Relaxed surfaces of Y6Zn6PtCu23 (P3m1)

Miller indices refer to the conventional cell with roughly a = 5.0 Å, c = 24.4 Å. A slab's termination, or an adsorbate's site, needn't be the most stable one. Unless it was free, the lattice is the bulk crystal's, which may come from another functional.

A (0001) slab (23 Cu, 1 Pt, 6 Y and 6 Zn atoms), relaxed in PBEsol with the first 20 atoms held:
36
Lattice="4.9429 0 0 -2.4714 4.2807 0 0 0 38.0891" pbc="T T F"
Zn 0 0 13.179
Cu 0 2.854 13.658
Y 2.471 1.427 14.177
Cu 0 1.414 15.698
Cu -1.247 3.574 15.698
Cu 1.247 3.574 15.698
Zn 2.471 1.427 17.208
Cu 0 0 17.699
Y 0 2.854 18.217
Cu 1.248 0.72 19.739
Cu 3.695 0.72 19.739
Cu 2.471 2.84 19.739
Zn 0 2.854 21.245
Cu 2.471 1.427 21.741
Y 0 0 22.258
Cu -1.223 2.147 23.775
Cu 1.223 2.147 23.775
Cu 0 4.267 23.775
Zn 0 0 25.287
Cu 0 2.854 25.78
Cu 1.226 0.708 7.696
Cu 3.717 0.708 7.696
Cu 2.471 2.865 7.696
Zn 0 2.854 8.579
Cu 2.471 1.427 9.646
Y 0 0 10.135
Cu -1.225 2.146 11.668
Cu 1.225 2.146 11.668
Cu 0 4.269 11.668
Y 2.471 1.427 26.268
Cu 0 1.428 27.811
Cu -1.234 3.567 27.811
Cu 1.234 3.567 27.811
Zn 2.471 1.427 29.279
Pt 0 0 29.914
Y 0 2.854 30.416

A (0001) slab (46 Cu, 2 Pt, 12 Y and 12 Zn atoms), relaxed in PBEsol with the first 48 atoms held:
72
Lattice="4.9429 0 0 0 8.5613 0 0 0 39.7226" pbc="T T F"
Zn 0 2.854 11.852
Zn 2.471 7.134 11.852
Cu 2.471 1.427 12.37
Cu 0 5.708 12.37
Y 0 0 12.896
Y 2.471 4.281 12.896
Cu 1.225 2.147 14.406
Cu 3.718 2.147 14.406
Cu 0 4.268 14.406
Cu 1.247 6.427 14.406
Cu 3.696 6.427 14.406
Cu 2.471 8.549 14.406
Zn 0 0 15.924
Zn 2.471 4.281 15.924
Cu 0 2.854 16.403
Cu 2.471 7.134 16.403
Y 2.471 1.427 16.922
Y 0 5.708 16.922
Cu 0 1.414 18.444
Cu 1.247 3.574 18.444
Cu 3.696 3.574 18.444
Cu 2.471 5.695 18.444
Cu 1.225 7.854 18.444
Cu 3.718 7.854 18.444
Zn 2.471 1.427 19.953
Zn 0 5.708 19.953
Cu 0 0 20.445
Cu 2.471 4.281 20.445
Y 0 2.854 20.962
Y 2.471 7.134 20.962
Cu 1.248 0.72 22.484
Cu 3.695 0.72 22.484
Cu 2.471 2.84 22.484
Cu 1.224 5.001 22.484
Cu 3.719 5.001 22.484
Cu 0 7.121 22.484
Zn 0 2.854 23.991
Zn 2.471 7.134 23.991
Cu 2.471 1.427 24.486
Cu 0 5.708 24.486
Y 0 0 25.004
Y 2.471 4.281 25.004
Cu 1.223 2.147 26.52
Cu 3.719 2.147 26.52
Cu 0 4.267 26.52
Cu 1.248 6.428 26.52
Cu 3.695 6.428 26.52
Cu 2.471 8.547 26.52
Zn 0 5.68 7.999
Pt 2.471 4.473 8.249
Pt 0 8.383 8.273
Y 0 2.758 8.689
Y 2.471 7.24 8.765
Cu 2.471 2.842 10.315
Cu 1.242 0.756 10.381
Cu 3.701 0.756 10.381
Cu 1.213 4.98 10.396
Cu 3.73 4.98 10.396
Cu 0 7.128 10.458
Zn 2.471 4.305 28
Zn 0 8.531 27.987
Cu 0 2.851 28.535
Cu 2.471 7.139 28.521
Y 2.471 1.43 28.949
Y 0 5.705 29.065
Cu 2.471 5.687 30.504
Cu 1.265 3.537 30.566
Cu 3.678 3.537 30.566
Cu 1.24 7.9 30.555
Cu 3.703 7.9 30.555
Cu 0 1.429 30.667
Zn 2.471 1.427 31.677

A (10-12) slab (69 Cu, 3 Pt, 18 Y and 18 Zn atoms), relaxed in PBEsol with the first 36 atoms held:
108
Lattice="4.9429 0 0 0 25.8797 0 0 0 25.9618" pbc="T T F"
Y 2.471 1.406 11.69
Y 0 5.8 11.718
Y 2.471 10.174 11.739
Y 0 14.445 11.724
Y 2.471 18.73 11.714
Y 0 23.016 11.705
Cu 0 2.842 12.198
Cu 2.471 15.877 12.24
Cu 0 20.162 12.231
Cu 2.471 24.442 12.22
Cu 2.471 7.338 12.271
Cu 0 11.595 12.251
Zn 2.471 4.279 12.697
Zn 0 8.716 12.74
Zn 2.471 13.032 12.741
Zn 0 17.306 12.727
Zn 2.471 21.588 12.716
Zn 0 25.874 12.707
Cu 1.232 2.137 14.211
Cu 3.711 2.137 14.211
Pt 0 4.366 14.239
Cu 0 13.012 14.246
Cu 1.247 15.175 14.242
Cu 3.696 15.175 14.242
Cu 2.471 17.298 14.236
Cu 1.224 19.461 14.231
Cu 3.719 19.461 14.231
Cu 0 21.584 14.227
Cu 1.248 23.741 14.22
Cu 3.695 23.741 14.22
Cu 2.471 25.868 14.217
Cu 1.247 6.636 14.272
Cu 3.696 6.636 14.272
Cu 2.471 8.733 14.258
Cu 1.225 10.893 14.252
Cu 3.718 10.893 14.252
Y 0 2.822 7.683
Y 0 11.578 7.738
Y 2.471 15.864 7.727
Y 0 20.145 7.723
Y 2.471 24.43 7.701
Y 2.471 7.223 7.772
Cu 2.471 4.237 8.139
Cu 0 8.718 8.21
Cu 2.471 13.009 8.206
Cu 0 17.295 8.201
Cu 2.471 21.583 8.19
Cu 0 25.86 8.173
Zn 2.471 1.421 8.69
Zn 0 5.709 8.684
Zn 2.471 10.131 8.723
Zn 0 14.435 8.722
Zn 2.471 18.715 8.715
Zn 0 22.999 8.704
Cu 0 1.417 10.167
Cu 1.238 3.559 10.162
Cu 3.705 3.559 10.162
Pt 2.471 5.794 10.172
Cu 1.223 8.057 10.23
Cu 3.72 8.057 10.23
Cu 0 10.154 10.205
Cu 1.243 12.304 10.199
Cu 3.7 12.304 10.199
Cu 2.471 14.43 10.198
Cu 1.228 16.588 10.192
Cu 3.715 16.588 10.192
Cu 0 18.718 10.192
Cu 1.245 20.876 10.184
Cu 3.698 20.876 10.184
Cu 2.471 23.008 10.177
Cu 1.226 25.159 10.167
Cu 3.717 25.159 10.167
Y 0 0.003 15.759
Y 2.471 4.327 15.78
Y 0 8.75 15.788
Y 2.471 13.031 15.773
Y 0 17.317 15.765
Y 2.471 21.604 15.755
Cu 2.471 1.399 16.227
Cu 0 23.029 16.241
Cu 0 5.895 16.303
Cu 2.471 10.18 16.27
Cu 0 14.464 16.26
Cu 2.471 18.748 16.25
Zn 2.471 7.308 17.328
Zn 0 11.607 17.348
Zn 2.471 15.888 17.348
Zn 0 20.174 17.345
Zn 2.471 24.472 17.351
Zn 0 2.975 17.737
Cu 1.221 0.717 18.224
Cu 3.722 0.717 18.224
Pt 2.471 2.986 18.194
Cu 0 7.354 18.231
Cu 1.227 9.462 18.222
Cu 3.716 9.462 18.222
Cu 2.471 11.627 18.214
Cu 1.247 13.743 18.211
Cu 3.696 13.743 18.211
Cu 0 15.907 18.205
Cu 1.224 18.027 18.202
Cu 3.719 18.027 18.202
Cu 2.471 20.191 18.194
Cu 1.249 22.312 18.194
Cu 3.694 22.312 18.194
Cu 0 24.477 18.184
Cu 1.245 5.211 18.274
Cu 3.698 5.211 18.274

A (01-11) slab (69 Cu, 3 Pt, 18 Y and 18 Zn atoms), relaxed in PBEsol with the first 36 atoms held:
108
Lattice="4.9429 0 0 -2.4714 24.7949 0 0 0 27.1792" pbc="T T F"
Zn 0 7.422 11.889
Zn 2.471 15.819 11.866
Zn 0 24.01 11.879
Cu 1.248 1.829 12.138
Cu 3.695 1.829 12.138
Cu 1.224 10.249 12.112
Cu 3.718 10.249 12.112
Cu 0 14.326 12.141
Cu -1.247 18.423 12.128
Cu 1.247 18.423 12.128
Cu 2.471 5.925 12.157
Cu 2.471 22.529 12.153
Y 0 4.424 12.415
Y 2.471 12.836 12.389
Y 0 21.027 12.402
Pt 2.471 8.252 13.193
Cu 0 16.537 13.189
Cu 2.471 24.745 13.199
Zn 2.471 3.689 13.992
Zn 0 12.054 13.975
Zn 2.471 20.28 13.982
Cu 2.471 10.622 14.239
Cu -1.225 14.692 14.23
Cu 1.225 14.692 14.23
Cu -1.248 22.895 14.241
Cu 1.248 22.895 14.241
Cu 0 2.202 14.267
Cu 1.24 6.294 14.258
Cu 3.703 6.294 14.258
Cu 0 18.795 14.255
Y 2.471 0.706 14.515
Y 0 9.01 14.508
Y 2.471 17.294 14.505
Cu 0 4.421 15.313
Cu 2.471 12.81 15.291
Cu 0 21.011 15.302
Zn 2.471 6.837 7.915
Zn 0 15.188 7.884
Zn 2.471 23.391 7.901
Cu 1.185 1.038 8.006
Cu 3.758 1.038 8.006
Cu 0 5.158 8.009
Cu 1.293 9.491 7.999
Cu 3.65 9.491 7.999
Cu 2.471 13.578 7.971
Cu -1.183 17.64 8.004
Cu 1.183 17.64 8.004
Cu 0 21.764 7.995
Y 0 12.103 8.123
Y 2.471 20.294 8.139
Y 2.471 3.684 8.155
Pt 0 7.518 8.909
Cu 2.471 15.795 8.886
Cu 0 23.991 8.892
Zn 0 2.996 9.706
Zn 2.471 11.349 9.686
Zn 0 19.58 9.704
Cu 2.471 1.5 10.03
Cu 1.239 5.569 10.039
Cu 3.704 5.569 10.039
Cu 0 9.906 10.018
Cu -1.243 13.954 10.007
Cu 1.243 13.954 10.007
Cu 2.471 18.098 10.025
Cu -1.229 22.159 10.023
Cu 1.229 22.159 10.023
Y 0 16.591 10.346
Y 0 -0.002 10.357
Y 2.471 8.299 10.354
Cu 0 12.077 11.034
Cu 2.471 3.694 11.055
Cu 2.471 20.282 11.054
Zn 2.471 8.206 16.133
Zn 0 16.577 16.115
Zn 2.471 24.777 16.139
Cu 1.256 10.95 16.334
Cu 3.687 10.95 16.334
Cu 2.471 15.085 16.34
Cu -1.215 19.129 16.346
Cu 1.215 19.129 16.346
Cu 0 23.287 16.35
Cu 1.215 2.535 16.354
Cu 3.728 2.535 16.354
Cu 0 6.698 16.353
Y 2.471 5.15 16.629
Y 0 13.555 16.6
Y 2.471 21.747 16.615
Cu 2.471 0.691 17.477
Pt 0 8.991 17.49
Cu 2.471 17.285 17.467
Zn 2.471 12.939 18.328
Zn 0 21.176 18.336
Zn 0 4.616 18.407
Cu 0 11.37 18.442
Cu -1.233 15.424 18.428
Cu 1.233 15.424 18.428
Cu 2.471 19.548 18.437
Cu -1.238 23.624 18.439
Cu 1.238 23.624 18.439
Cu 2.471 2.94 18.451
Cu 1.245 7.011 18.469
Cu 3.697 7.011 18.469
Y 0 1.468 18.742
Y 2.471 9.761 18.709
Y 0 18.056 18.723
Cu 2.471 5.111 19.321
Cu 0 13.539 19.3
Cu 2.471 21.723 19.307

A (10-10) slab (69 Cu, 3 Pt, 18 Y and 18 Zn atoms), relaxed in PBEsol with the first 36 atoms held:
108
Lattice="4.9429 0 0 0 24.4226 0 0 0 27.4484" pbc="T T F"
Cu 1.247 9.781 11.931
Cu 3.696 9.781 11.931
Cu 1.248 21.87 11.931
Cu 3.695 21.87 11.931
Cu 2.471 1.483 12.665
Zn 0 2.995 12.651
Pt 0 7.627 12.651
Y 0 12.282 12.651
Cu 2.471 13.792 12.664
Zn 0 15.31 12.651
Cu 0 19.83 12.651
Y 0 24.389 12.651
Cu 1.232 5.515 13.362
Cu 3.711 5.515 13.362
Cu 1.225 17.829 13.358
Cu 3.718 17.829 13.358
Cu 2.471 3.488 14.078
Y 2.471 8.147 14.078
Cu 0 9.781 14.091
Zn 2.471 11.237 14.078
Cu 2.471 15.789 14.078
Y 2.471 20.347 14.078
Cu 0 21.87 14.092
Zn 2.471 23.376 14.078
Cu 1.248 1.483 14.784
Cu 3.695 1.483 14.784
Cu 1.247 13.792 14.785
Cu 3.696 13.792 14.785
Y 0 3.991 15.505
Cu 2.471 5.515 15.51
Zn 0 7.035 15.505
Cu 0 11.755 15.505
Y 0 16.307 15.505
Cu 2.471 17.829 15.518
Zn 0 19.339 15.505
Cu 0 23.872 15.505
Cu 1.199 9.754 7.803
Cu 3.744 9.754 7.803
Cu 1.199 21.874 7.804
Cu 3.744 21.874 7.804
Y 2.471 12.315 8.326
Y 2.471 24.419 8.347
Cu 0 1.457 8.437
Cu 0 13.769 8.434
Cu 2.471 19.83 8.466
Zn 2.471 3.063 8.602
Pt 2.471 7.63 8.607
Zn 2.471 15.387 8.596
Cu 1.268 5.436 9.051
Cu 3.675 5.436 9.051
Cu 1.272 17.772 9.059
Cu 3.671 17.772 9.059
Cu 0 3.488 9.707
Cu 0 15.806 9.694
Y 0 8.085 9.815
Cu 2.471 9.87 9.834
Zn 0 11.253 9.753
Y 0 20.3 9.828
Cu 2.471 21.9 9.838
Zn 0 23.39 9.762
Cu 1.228 1.487 10.507
Cu 3.715 1.487 10.507
Cu 1.229 13.803 10.499
Cu 3.714 13.803 10.499
Cu 0 5.504 11.208
Cu 2.471 11.788 11.214
Cu 0 17.816 11.227
Cu 2.471 23.886 11.203
Y 2.471 4.027 11.261
Zn 2.471 7.106 11.273
Y 2.471 16.337 11.26
Zn 2.471 19.37 11.267
Cu 1.22 9.761 16.221
Cu 3.723 9.761 16.221
Cu 1.221 21.854 16.213
Cu 3.721 21.854 16.213
Cu 0 1.503 16.932
Pt 2.471 7.615 16.932
Y 2.471 12.26 16.928
Cu 0 13.815 16.929
Zn 2.471 15.319 16.948
Cu 2.471 19.822 16.921
Y 2.471 24.363 16.929
Zn 2.471 3.002 16.961
Cu 1.243 5.451 17.638
Cu 3.699 5.451 17.638
Cu 1.244 17.783 17.621
Cu 3.699 17.783 17.621
Cu 0 3.463 18.444
Y 0 8.177 18.369
Cu 2.471 9.723 18.405
Cu 0 15.775 18.432
Y 0 20.426 18.417
Cu 2.471 21.787 18.402
Zn 0 11.375 18.529
Zn 0 23.542 18.522
Cu 1.231 13.763 19.048
Cu 3.712 13.763 19.048
Cu 1.233 1.444 19.052
Cu 3.71 1.444 19.052
Zn 2.471 6.809 19.527
Zn 2.471 19.17 19.49
Cu 2.471 11.751 19.566
Cu 2.471 23.831 19.561
Cu 0 5.655 19.726
Cu 0 17.936 19.716
Y 2.471 3.906 19.806
Y 2.471 16.252 19.79
